Relaxed structures from a DFT study of these cases:
- an N dangling bond (backed by two Si) with added H near the interface of SiO2 on Si3N4
- an N dangling bond (backed by two Si) near the interface of SiO2 on Si3N4

They can include metastable forms and reference structures, such as a clean host or a free molecule. Learned potentials proposed many of the starting structures, and made any amorphous part.

A periodic cell (H10N81O75Si97, charge -1), relaxed in HSE06:
263
Lattice="11.3 0 0 0 11.3 0 0.0291 0.0511 25.4063" pbc="T T T"
O 6.304 10.149 0.148
Si 6.868 8.628 0.254
Si 3.223 9.729 0.316
O 10.492 10.594 0.331
O 9.013 5.911 0.354
N 1.794 6.477 0.353
N 10.719 7.871 0.437
Si 9.625 2.27 0.718
O 5.01 5.913 0.784
N 4.197 8.368 0.817
O 11.086 2.951 0.937
N 1.68 9.274 0.876
Si 1.153 2.03 1.069
Si 6.145 4.791 1.092
N 3.785 11.147 1.091
N 8.304 3.119 1.332
Si 3.483 3.838 1.335
Si 5.517 10.919 1.296
Si 10.009 6.616 1.423
N 6.277 1.044 1.634
O 2.563 2.543 1.672
N 5.093 3.514 1.724
N 9.26 0.88 1.831
N 6.628 7.964 1.832
Si 10.618 11.139 1.894
N 11.202 5.502 1.998
Si 1.517 6.134 1.977
Si 7.779 1.618 2.105
N 0.68 0.887 2.218
N 2.714 4.966 2.338
N 7.112 5.289 2.435
Si 5.039 8.42 2.384
Si 1.308 9.196 2.578
Si 5.521 2.163 2.734
N 5.207 10.061 2.805
Si 8.044 3.913 2.864
N 9.149 7.123 2.892
N 10.986 9.775 2.85
Si 3.756 11.025 2.89
Si 7.399 6.924 2.969
H 10.276 9.058 2.954
N 1.491 7.55 3.073
N 7.066 2.557 3.431
Si 10.976 4.627 3.482
H 3.581 6.943 3.48
N 2.383 10.19 3.514
N 4.305 1.269 3.634
N 0.88 3.424 3.732
N 4.398 7.494 3.687
Si 0.705 1.7 3.836
N 9.503 3.848 3.775
Si 2.377 4.243 3.853
H 9.766 1.975 4.179
N 10.457 1.282 4.439
Si 9.65 6.703 4.539
N 11.162 6.023 4.595
N 6.808 7.414 4.575
N 2.414 5.67 4.73
Si 1.328 6.911 4.726
N 1.96 1.141 4.901
N 3.432 3.526 4.99
N 8.383 5.559 5.039
Si 3.521 1.864 5.107
Si 1.883 10.719 5.103
H 7.439 2.48 5.206
Si 5.234 7.21 5.158
Si 9.081 4.083 5.552
N 0.315 10.418 5.67
Si 10.267 0.315 5.775
N 9.249 7.776 5.837
Si 7.776 6.842 5.904
N 8.083 2.724 5.962
Si 3.308 4.99 5.959
N 4.868 5.665 6.01
N 1.846 7.691 6.211
N 3.056 10.139 6.244
N 8.911 10.675 6.268
H 5.54 10.664 6.422
N 5.045 8.274 6.555
N 4.171 1.53 6.682
N 10.124 4.502 6.709
Si 3.336 8.516 6.799
Si 9.28 9.075 6.886
Si 4.269 11.128 6.969
N 10.707 0.843 7.317
N 2.31 5.163 7.378
Si 5.794 5.269 7.421
N 6.992 6.559 7.381
Si 0.334 10.641 7.379
Si 7.488 2.504 7.545
N 6.058 3.543 7.644
Si 1.813 6.771 7.731
N 7.682 9.164 7.737
Si 7.974 10.899 7.741
Si 6.318 8.133 7.837
N 6.79 0.871 7.913
N 10.748 9.278 7.947
N 1.609 0.215 8.141
Si 4.676 2.55 8.081
N 0.563 3.162 8.248
Si 10.218 3.874 8.183
N 3.147 7.683 8.324
Si 0.506 1.512 8.397
N 8.918 2.725 8.531
Si 1.936 4.049 8.611
N 4.203 10.847 8.697
N 4.911 5.544 8.843
N 3.256 3.079 8.873
N 0.58 6.937 8.944
Si 5.66 0.375 9.224
N 8.87 11.166 9.184
Si 0.232 8.588 9.288
Si 4.291 7.012 9.424
Si 2.578 10.972 9.42
N 5.607 8.149 9.452
Si 9.398 1.473 9.575
N 10.198 4.86 9.623
H 5.297 4.995 9.601
N 5.089 1.859 9.705
N 1.682 9.547 9.857
N 11.078 1.269 9.968
N 1.708 4.822 10.156
Si 0.234 5.724 10.196
H 9.512 4.569 10.302
N 6.458 10.653 10.297
Si 3.555 2.293 10.4
N 2.403 0.988 10.668
Si 8.047 11.181 10.666
Si 5.865 9.138 10.826
N 10.902 8.67 10.886
N 8.435 1.573 10.985
N 3.864 6.49 11.024
H 8.792 7.027 11.051
Si 2.924 5.019 11.331
Si 0.649 0.853 11.352
Si 1.167 9.206 11.45
N 3.667 3.472 11.703
N 11.173 6.243 11.846
Si 9.975 7.522 11.761
O 7.041 8.739 11.914
N 4.473 9.166 11.907
N 8.704 10.749 12.224
Si 3.763 7.632 12.302
N 0.942 10.669 12.267
N 2.04 8.017 12.397
Si 9.082 1.158 12.484
N 10.785 1.583 12.592
O 2.245 5.42 12.771
O 5.608 4.734 12.932
Si 1.159 6.613 12.923
Si 7.437 9.933 12.985
N 6.088 11.057 13.03
Si 4.525 3.531 13.237
N 9.616 8.16 13.315
Si 4.614 10.234 13.301
H 10.175 8.985 13.501
O 3.266 11.112 13.512
O 5.412 2.241 13.588
O 8.045 1.627 13.672
N 4.661 7.05 13.745
Si 1.704 10.739 13.78
Si 6.511 1.142 13.945
Si 6.011 5.961 13.904
O 7.459 6.75 13.893
Si 0.118 1.874 14.123
O 1.176 3.084 14.198
O 0.85 6.879 14.509
Si 8.417 7.944 14.509
O 0.941 0.568 14.614
O 3.597 3.728 14.605
N 7.572 9.441 14.639
O 1.514 9.429 14.678
N 4.853 9.544 14.89
O 10.258 2.145 15.196
Si 4.525 7.917 15.231
O 6.202 5.162 15.316
Si 2.244 3.291 15.409
Si 1.539 8.021 15.446
O 6.394 0.531 15.462
Si 6.289 10.192 15.614
O 3.058 7.632 15.823
O 9.113 7.765 15.957
O 2.424 1.881 16.248
O 5.635 7.398 16.325
O 1.534 4.369 16.45
Si 6.337 5.971 16.702
Si 10.251 1.986 16.792
O 10.506 5.799 16.831
O 0.835 8.239 16.878
O 8.763 1.547 17.168
Si 9.302 6.795 17.23
O 6.164 9.968 17.23
O 0.096 0.967 17.277
O 7.828 6.102 17.329
Si 1.701 0.898 17.37
Si 0.216 4.668 17.39
O 10.585 3.369 17.516
O 1.974 10.577 17.487
O 5.485 5.124 17.741
Si 1.228 9.25 18.095
O 4.699 2.795 18.389
Si 7.987 1.786 18.552
O 7.29 3.248 18.598
Si 5.85 10.769 18.608
O 6.851 0.699 18.705
O 2.28 1.569 18.73
Si 5.817 3.914 18.739
O 9.662 7.513 18.654
O 11.102 9.691 18.733
O 4.397 0.165 18.758
O 0.597 5.084 18.889
Si 3.842 1.642 19.136
O 2.105 8.402 19.191
Si 9.986 8.842 19.546
O 9.061 1.493 19.712
O 8.569 9.574 19.776
O 6.048 9.837 19.924
O 5.755 4.636 20.174
O 3.841 6.566 20.212
Si 0.745 4.965 20.49
Si 2.509 7.471 20.478
O 3.928 2.103 20.679
O 1.854 3.811 20.715
O 1.316 6.437 20.908
Si 7.377 9.839 20.857
Si 4.846 5.617 21.083
O 10.609 8.743 21.052
Si 8.979 0.985 21.246
O 10.662 4.538 21.276
Si 3.139 3.241 21.512
O 7.673 11.323 21.492
O 10.245 0.053 21.608
O 2.873 8.451 21.723
O 8.975 2.402 22.031
O 4.005 4.537 21.954
O 5.794 6.541 21.978
O 7.268 8.709 22.008
Si 10.842 9.95 22.145
O 1.121 10.255 22.366
Si 10.05 3.552 22.458
O 2.661 2.465 22.816
Si 6.809 7.405 22.885
O 11.295 2.691 22.994
Si 2.188 9.2 22.975
O 8.085 6.483 23.275
O 10.135 9.462 23.504
Si 1.411 2.948 23.691
O 9.33 4.339 23.674
O 1.459 4.625 23.746
O 1.273 8.145 23.799
O 3.677 6.546 24.016
O 3.221 9.825 24.065
Si 8.335 5.365 24.44
N 6.11 7.791 24.396
Si 2.539 5.51 24.596
H 9.512 1.858 24.745
O 1.503 1.891 24.912
O 6.931 4.756 25.019
Si 4.709 7.163 25.146
Si 9.959 9.271 25.1
O 3.348 4.238 25.19
O 8.437 8.888 25.342
Si 1.074 7.994 25.395

A periodic cell (H11N81O75Si97), relaxed in r2SCAN:
264
Lattice="11.3 0 0 0 11.3 0 0.0291 0.0511 25.4063" pbc="T T T"
O 6.289 10.164 0.141
Si 6.859 8.638 0.241
O 9.113 5.79 0.274
N 1.78 6.489 0.335
N 10.706 7.874 0.33
Si 3.191 9.745 0.303
O 10.436 10.608 0.313
Si 9.61 2.27 0.708
O 4.949 5.943 0.804
N 4.153 8.38 0.819
O 11.053 2.977 0.95
N 1.641 9.29 0.853
Si 1.116 2.038 1.074
Si 6.099 4.845 1.1
N 3.754 11.164 1.083
N 8.269 3.101 1.291
Si 3.448 3.843 1.341
Si 5.487 10.923 1.283
Si 9.96 6.664 1.367
N 6.232 1.058 1.629
O 2.515 2.554 1.708
N 5.062 3.539 1.741
N 6.599 7.987 1.824
N 9.24 0.887 1.884
Si 10.584 11.106 1.874
N 11.192 5.555 2.019
Si 1.503 6.155 1.956
Si 7.739 1.612 2.08
N 0.614 0.909 2.239
N 2.684 4.977 2.344
N 7.09 5.321 2.445
Si 5.023 8.422 2.369
Si 1.265 9.204 2.555
Si 5.487 2.181 2.733
N 9.145 7.251 2.68
Si 7.99 3.927 2.777
N 10.939 9.756 2.847
N 5.178 10.068 2.804
Si 7.54 6.995 2.896
H 10.25 8.987 2.916
Si 3.732 11.032 2.874
N 1.483 7.566 3.07
N 7.051 2.568 3.428
Si 10.896 4.756 3.479
H 3.713 6.844 3.524
N 2.351 10.207 3.493
N 4.275 1.279 3.638
N 4.468 7.489 3.719
H 9.678 1.398 3.834
Si 0.655 1.742 3.842
N 0.787 3.491 3.799
N 9.415 3.931 3.751
Si 2.32 4.274 3.854
N 10.421 1.322 4.519
N 6.969 7.281 4.625
N 2.412 5.711 4.73
N 11.149 6.05 4.721
Si 1.331 6.97 4.709
N 1.912 1.168 4.918
N 3.385 3.541 4.989
Si 3.489 1.879 5.098
Si 1.887 10.727 5.078
H 7.476 2.163 5.208
Si 5.333 7.201 5.167
Si 9.019 3.724 5.417
N 8.462 5.261 5.744
N 0.348 10.363 5.688
Si 10.286 0.228 5.784
Si 3.311 5.009 5.937
Si 10.041 5.96 5.937
N 8.122 2.409 5.975
N 4.874 5.665 6.033
Si 7.816 6.758 5.996
N 1.858 7.723 6.217
N 3.086 10.159 6.214
H 0.063 3.919 6.274
N 8.966 10.54 6.312
N 9.387 7.459 6.417
H 5.57 10.697 6.393
N 10.424 4.23 6.525
N 5.096 8.303 6.535
N 4.171 1.544 6.675
Si 3.38 8.532 6.766
Si 4.295 11.139 6.946
Si 9.333 8.99 7.106
N 10.757 0.832 7.3
N 2.266 5.167 7.364
Si 0.396 10.62 7.382
Si 5.785 5.268 7.455
N 6.932 6.573 7.455
Si 7.46 2.434 7.556
N 6.09 3.527 7.632
Si 1.859 6.806 7.732
N 7.692 9.151 7.847
Si 7.991 10.864 7.757
N 6.803 0.837 7.932
Si 6.31 8.14 7.883
N 10.814 9.312 8.047
Si 4.682 2.542 8.074
N 1.653 0.19 8.169
N 0.604 3.134 8.272
Si 10.29 3.767 8.26
N 3.202 7.687 8.307
Si 0.542 1.46 8.419
N 8.947 2.728 8.492
Si 1.98 4.065 8.634
N 4.235 10.838 8.682
N 3.276 3.079 8.881
N 4.874 5.506 8.875
N 0.628 6.965 8.955
Si 5.669 0.356 9.245
N 8.886 11.181 9.196
Si 0.318 8.616 9.357
N 10.227 4.916 9.506
Si 4.298 7.001 9.456
N 5.6 8.143 9.497
Si 2.632 10.96 9.451
Si 9.416 1.469 9.605
H 5.243 4.947 9.636
N 5.113 1.856 9.703
N 1.762 9.536 9.918
N 11.102 1.272 9.984
H 9.332 4.989 9.97
N 1.701 4.804 10.174
Si 0.268 5.754 10.199
N 6.469 10.648 10.321
Si 3.588 2.295 10.422
N 2.436 0.991 10.679
Si 8.055 11.183 10.688
N 10.951 8.695 10.93
Si 5.864 9.137 10.867
N 8.447 1.589 10.995
N 3.845 6.491 11.048
H 8.821 7.088 11.024
Si 0.67 0.865 11.393
Si 2.925 5.011 11.366
Si 1.216 9.219 11.515
N 3.687 3.475 11.716
N 11.169 6.244 11.833
Si 9.993 7.556 11.779
O 7.045 8.739 11.947
N 4.465 9.181 11.936
N 8.711 10.757 12.24
Si 3.774 7.634 12.338
N 0.973 10.69 12.305
N 2.048 8.002 12.439
Si 9.092 1.17 12.508
N 10.794 1.599 12.607
O 2.221 5.393 12.792
O 5.633 4.741 12.926
Si 1.151 6.6 12.95
Si 7.443 9.938 13.017
N 6.094 11.065 13.052
Si 4.554 3.54 13.261
N 9.632 8.164 13.336
Si 4.613 10.251 13.34
H 10.206 8.976 13.543
O 5.435 2.246 13.602
O 3.271 11.144 13.566
O 8.061 1.626 13.703
N 4.673 7.044 13.76
Si 1.708 10.757 13.841
Si 6.033 5.959 13.918
O 7.479 6.751 13.897
Si 6.522 1.141 13.982
Si 0.133 1.9 14.144
O 1.256 3.053 14.156
O 0.826 6.868 14.526
Si 8.429 7.941 14.536
O 3.634 3.75 14.625
O 0.891 0.558 14.657
O 1.522 9.419 14.696
N 7.582 9.441 14.664
N 4.855 9.538 14.913
O 10.299 2.261 15.211
O 6.218 5.151 15.322
Si 4.528 7.907 15.255
Si 2.275 3.278 15.414
O 6.395 0.524 15.494
Si 1.532 8.006 15.468
Si 6.292 10.181 15.652
O 3.054 7.606 15.828
O 9.133 7.759 15.975
O 2.444 1.858 16.238
O 5.647 7.388 16.335
O 1.531 4.343 16.439
Si 6.345 5.955 16.719
Si 10.254 2.013 16.806
O 10.51 5.763 16.807
O 0.821 8.218 16.89
O 8.745 1.578 17.106
Si 9.321 6.768 17.238
O 0.086 0.96 17.252
O 7.84 6.084 17.335
O 6.155 9.935 17.256
Si 1.693 0.888 17.367
Si 0.231 4.659 17.407
O 1.968 10.564 17.472
O 10.607 3.357 17.6
O 5.475 5.118 17.749
Si 1.218 9.245 18.1
O 4.683 2.783 18.381
Si 7.975 1.779 18.506
O 7.282 3.243 18.585
Si 5.833 10.761 18.623
O 6.833 0.696 18.668
O 2.259 1.566 18.728
Si 5.805 3.899 18.745
O 9.703 7.472 18.658
O 11.087 9.696 18.719
O 4.375 0.151 18.763
O 0.636 5.133 18.882
Si 3.824 1.634 19.139
O 2.098 8.398 19.193
Si 9.994 8.818 19.54
O 9.078 1.447 19.629
O 8.56 9.522 19.76
O 6.038 9.835 19.939
O 5.744 4.608 20.188
O 3.834 6.538 20.189
Si 0.753 4.976 20.49
Si 2.519 7.464 20.477
O 3.918 2.094 20.683
O 1.847 3.804 20.708
O 1.326 6.441 20.941
Si 7.382 9.817 20.852
O 10.637 8.723 21.037
Si 4.833 5.601 21.086
Si 9.005 0.959 21.171
O 10.659 4.538 21.251
O 10.292 0.051 21.517
Si 3.126 3.232 21.517
O 7.704 11.305 21.459
O 2.927 8.455 21.704
O 8.977 2.379 21.941
O 3.988 4.53 21.972
O 5.77 6.541 21.978
O 7.263 8.705 22.017
Si 10.877 9.96 22.097
O 1.157 10.265 22.32
Si 10.025 3.532 22.406
O 2.636 2.453 22.821
Si 6.788 7.403 22.887
Si 2.22 9.211 22.939
O 11.262 2.678 22.986
O 8.066 6.483 23.27
O 10.148 9.519 23.459
O 9.236 4.272 23.603
Si 1.378 2.94 23.682
O 1.428 4.621 23.736
O 1.302 8.148 23.751
O 3.66 6.539 23.998
O 3.228 9.844 24.054
Si 8.317 5.338 24.407
N 6.077 7.799 24.395
Si 2.515 5.507 24.577
H 9.52 1.799 24.756
O 1.467 1.892 24.921
O 6.892 4.798 25.035
Si 9.938 9.275 25.042
Si 4.671 7.182 25.135
O 3.315 4.233 25.195
O 8.409 8.892 25.249
Si 1.057 8.002 25.34

A periodic cell (H11N81O75Si97, charge +2), relaxed in r2SCAN:
264
Lattice="11.3 0 0 0 11.3 0 0.0291 0.0511 25.4063" pbc="T T T"
O 6.306 10.136 0.128
Si 6.883 8.62 0.226
N 1.808 6.468 0.326
Si 3.214 9.726 0.286
O 10.524 10.584 0.306
O 8.991 5.895 0.38
N 10.727 7.864 0.423
Si 9.647 2.245 0.654
O 4.994 5.937 0.802
N 4.193 8.364 0.804
O 11.085 2.952 0.944
N 1.681 9.261 0.868
Si 1.157 2.02 1.044
Si 6.116 4.802 1.065
N 3.779 11.14 1.087
N 8.305 3.078 1.25
Si 3.482 3.827 1.311
Si 5.512 10.91 1.261
Si 10.024 6.613 1.388
N 6.262 1.035 1.604
O 2.557 2.541 1.677
N 5.091 3.513 1.724
N 9.276 0.862 1.829
N 6.641 7.97 1.836
Si 1.547 6.135 1.943
Si 10.635 11.116 1.858
Si 7.778 1.581 2.04
N 11.221 5.518 1.993
N 0.676 0.888 2.217
N 2.733 4.966 2.334
N 7.112 5.269 2.425
Si 5.032 8.404 2.356
Si 1.313 9.188 2.56
Si 5.525 2.157 2.713
Si 8.041 3.874 2.746
N 5.2 10.048 2.786
Si 7.412 6.906 2.919
N 9.159 7.08 2.92
H 10.277 9.05 2.917
N 10.99 9.77 2.852
Si 3.757 11.025 2.878
N 1.498 7.542 3.067
N 7.094 2.537 3.39
Si 10.991 4.627 3.432
H 3.67 6.844 3.45
N 2.388 10.183 3.504
N 4.313 1.263 3.632
N 0.881 3.439 3.748
N 9.481 3.883 3.704
N 4.433 7.463 3.686
Si 0.709 1.706 3.817
Si 2.394 4.246 3.84
H 9.688 1.588 3.877
N 10.463 1.321 4.463
N 11.184 5.998 4.65
Si 9.693 6.74 4.55
N 6.862 7.253 4.606
N 2.438 5.671 4.734
Si 1.367 6.924 4.707
N 1.952 1.146 4.905
N 3.435 3.518 4.997
Si 3.527 1.854 5.1
Si 1.894 10.717 5.08
H 7.402 2.413 5.187
Si 5.248 7.144 5.156
N 8.54 5.532 5.271
Si 9.051 3.915 5.402
N 0.332 10.397 5.667
Si 10.286 0.302 5.762
N 8.046 2.669 5.949
N 9.272 7.797 5.859
Si 3.304 4.97 5.965
N 4.87 5.645 6.045
Si 7.821 6.842 5.991
N 1.858 7.706 6.205
N 3.081 10.147 6.227
H 10.925 4.898 6.284
N 8.921 10.69 6.28
H 5.556 10.635 6.444
N 10.23 4.221 6.599
N 5.069 8.231 6.551
N 4.186 1.525 6.681
Si 3.347 8.531 6.778
Si 9.306 9.101 6.912
Si 4.285 11.128 6.978
N 10.753 0.867 7.282
N 2.269 5.174 7.372
N 7.009 6.55 7.442
Si 0.375 10.644 7.367
Si 7.452 2.481 7.547
Si 5.795 5.26 7.467
N 6.056 3.537 7.654
Si 1.819 6.804 7.733
N 7.704 9.164 7.757
Si 7.982 10.904 7.76
N 6.796 0.867 7.927
Si 6.346 8.133 7.899
N 10.761 9.309 7.96
Si 4.66 2.543 8.092
N 1.633 0.216 8.154
N 0.552 3.182 8.268
Si 10.22 3.818 8.252
N 3.173 7.7 8.318
Si 0.523 1.495 8.404
N 8.912 2.732 8.499
Si 1.955 4.083 8.643
N 4.214 10.841 8.703
N 3.241 3.078 8.876
N 4.889 5.543 8.867
N 0.583 6.965 8.933
N 8.883 11.195 9.198
Si 5.657 0.372 9.254
Si 0.238 8.617 9.31
Si 2.599 10.978 9.448
Si 4.295 7.021 9.467
N 5.614 8.152 9.483
Si 9.389 1.501 9.614
N 10.189 4.909 9.558
H 5.233 4.973 9.634
N 5.086 1.865 9.71
N 1.702 9.544 9.866
N 11.087 1.304 9.965
H 9.332 4.909 10.096
N 1.683 4.831 10.169
Si 0.232 5.763 10.207
N 6.475 10.649 10.295
Si 3.561 2.306 10.435
N 2.404 1.003 10.674
Si 8.05 11.192 10.702
N 10.902 8.699 10.894
Si 5.863 9.151 10.873
N 8.427 1.6 11
N 3.836 6.504 11.042
H 8.782 7.081 11.035
Si 0.642 0.879 11.397
Si 2.907 5.025 11.371
Si 1.175 9.217 11.481
N 3.662 3.489 11.713
N 11.148 6.272 11.831
Si 9.951 7.565 11.781
O 7.047 8.756 11.938
N 4.455 9.191 11.915
N 8.705 10.772 12.245
Si 3.758 7.651 12.336
N 0.951 10.689 12.274
N 2.024 8.012 12.4
Si 9.077 1.188 12.52
N 10.782 1.619 12.597
O 2.2 5.413 12.787
O 5.6 4.76 12.922
Si 1.131 6.62 12.951
Si 7.436 9.95 13.026
N 6.086 11.078 13.034
Si 4.532 3.555 13.271
N 9.606 8.183 13.332
Si 4.606 10.264 13.332
O 3.254 11.147 13.525
O 5.41 2.253 13.585
H 10.205 8.971 13.561
O 8.039 1.648 13.696
N 4.65 7.066 13.754
Si 1.696 10.759 13.819
Si 6.012 5.974 13.918
O 7.455 6.771 13.887
Si 6.501 1.157 13.977
Si 0.117 1.912 14.148
O 1.22 3.079 14.172
O 0.812 6.891 14.52
Si 8.409 7.95 14.542
O 0.886 0.566 14.626
O 3.607 3.764 14.622
O 1.516 9.422 14.669
N 7.563 9.453 14.667
N 4.843 9.556 14.904
O 10.261 2.225 15.206
O 6.197 5.167 15.319
Si 4.51 7.925 15.258
Si 2.253 3.293 15.426
O 6.375 0.538 15.484
Si 1.516 8.024 15.473
Si 6.278 10.198 15.661
O 3.038 7.625 15.831
O 9.127 7.772 15.969
O 2.431 1.866 16.229
O 5.637 7.407 16.324
O 1.52 4.358 16.453
Si 6.333 5.973 16.718
Si 10.239 2.004 16.809
O 10.505 5.789 16.823
O 0.801 8.247 16.888
O 8.746 1.549 17.148
O 0.085 0.966 17.248
Si 9.309 6.789 17.243
O 7.828 6.105 17.33
O 6.147 9.955 17.261
Si 1.691 0.899 17.369
Si 0.21 4.667 17.413
O 1.97 10.576 17.47
O 10.58 3.366 17.573
O 5.464 5.139 17.75
Si 1.212 9.264 18.103
O 4.681 2.792 18.354
Si 7.969 1.79 18.538
O 7.276 3.255 18.574
Si 5.826 10.773 18.637
O 6.832 0.702 18.709
O 2.257 1.584 18.726
Si 5.798 3.908 18.729
O 9.677 7.51 18.66
O 11.089 9.722 18.733
O 4.369 0.161 18.762
O 0.603 5.12 18.9
Si 3.825 1.649 19.123
O 2.089 8.403 19.189
Si 9.981 8.852 19.539
O 9.052 1.501 19.697
O 8.56 9.578 19.772
O 6.027 9.839 19.951
O 5.73 4.605 20.18
O 3.841 6.564 20.203
Si 0.741 4.98 20.502
Si 2.51 7.471 20.469
O 3.933 2.12 20.664
O 1.833 3.808 20.731
O 1.323 6.445 20.944
Si 7.373 9.847 20.858
O 10.616 8.748 21.045
Si 4.836 5.607 21.077
Si 8.965 0.997 21.231
O 10.654 4.555 21.295
Si 3.137 3.244 21.503
O 7.667 11.329 21.498
O 10.241 0.075 21.604
O 2.893 8.463 21.709
O 8.95 2.414 22.027
O 3.982 4.55 21.976
O 5.799 6.523 21.98
O 7.283 8.713 22.02
Si 10.84 9.968 22.117
Si 10.039 3.548 22.446
O 1.116 10.276 22.37
O 2.668 2.449 22.811
Si 6.822 7.396 22.858
Si 2.19 9.213 22.939
O 11.274 2.662 22.988
O 8.105 6.486 23.282
O 10.124 9.457 23.48
Si 1.4 2.917 23.655
O 9.341 4.311 23.713
O 1.442 4.6 23.748
O 1.28 8.147 23.775
O 3.682 6.541 23.989
O 3.225 9.827 24.052
Si 8.336 5.354 24.427
N 6.125 7.773 24.393
Si 2.544 5.491 24.549
H 9.57 1.776 24.704
O 1.497 1.865 24.898
O 6.916 4.767 25.016
Si 4.707 7.16 25.112
Si 9.969 9.266 25.062
O 3.37 4.238 25.174
Si 1.081 7.982 25.358
O 8.458 8.89 25.382
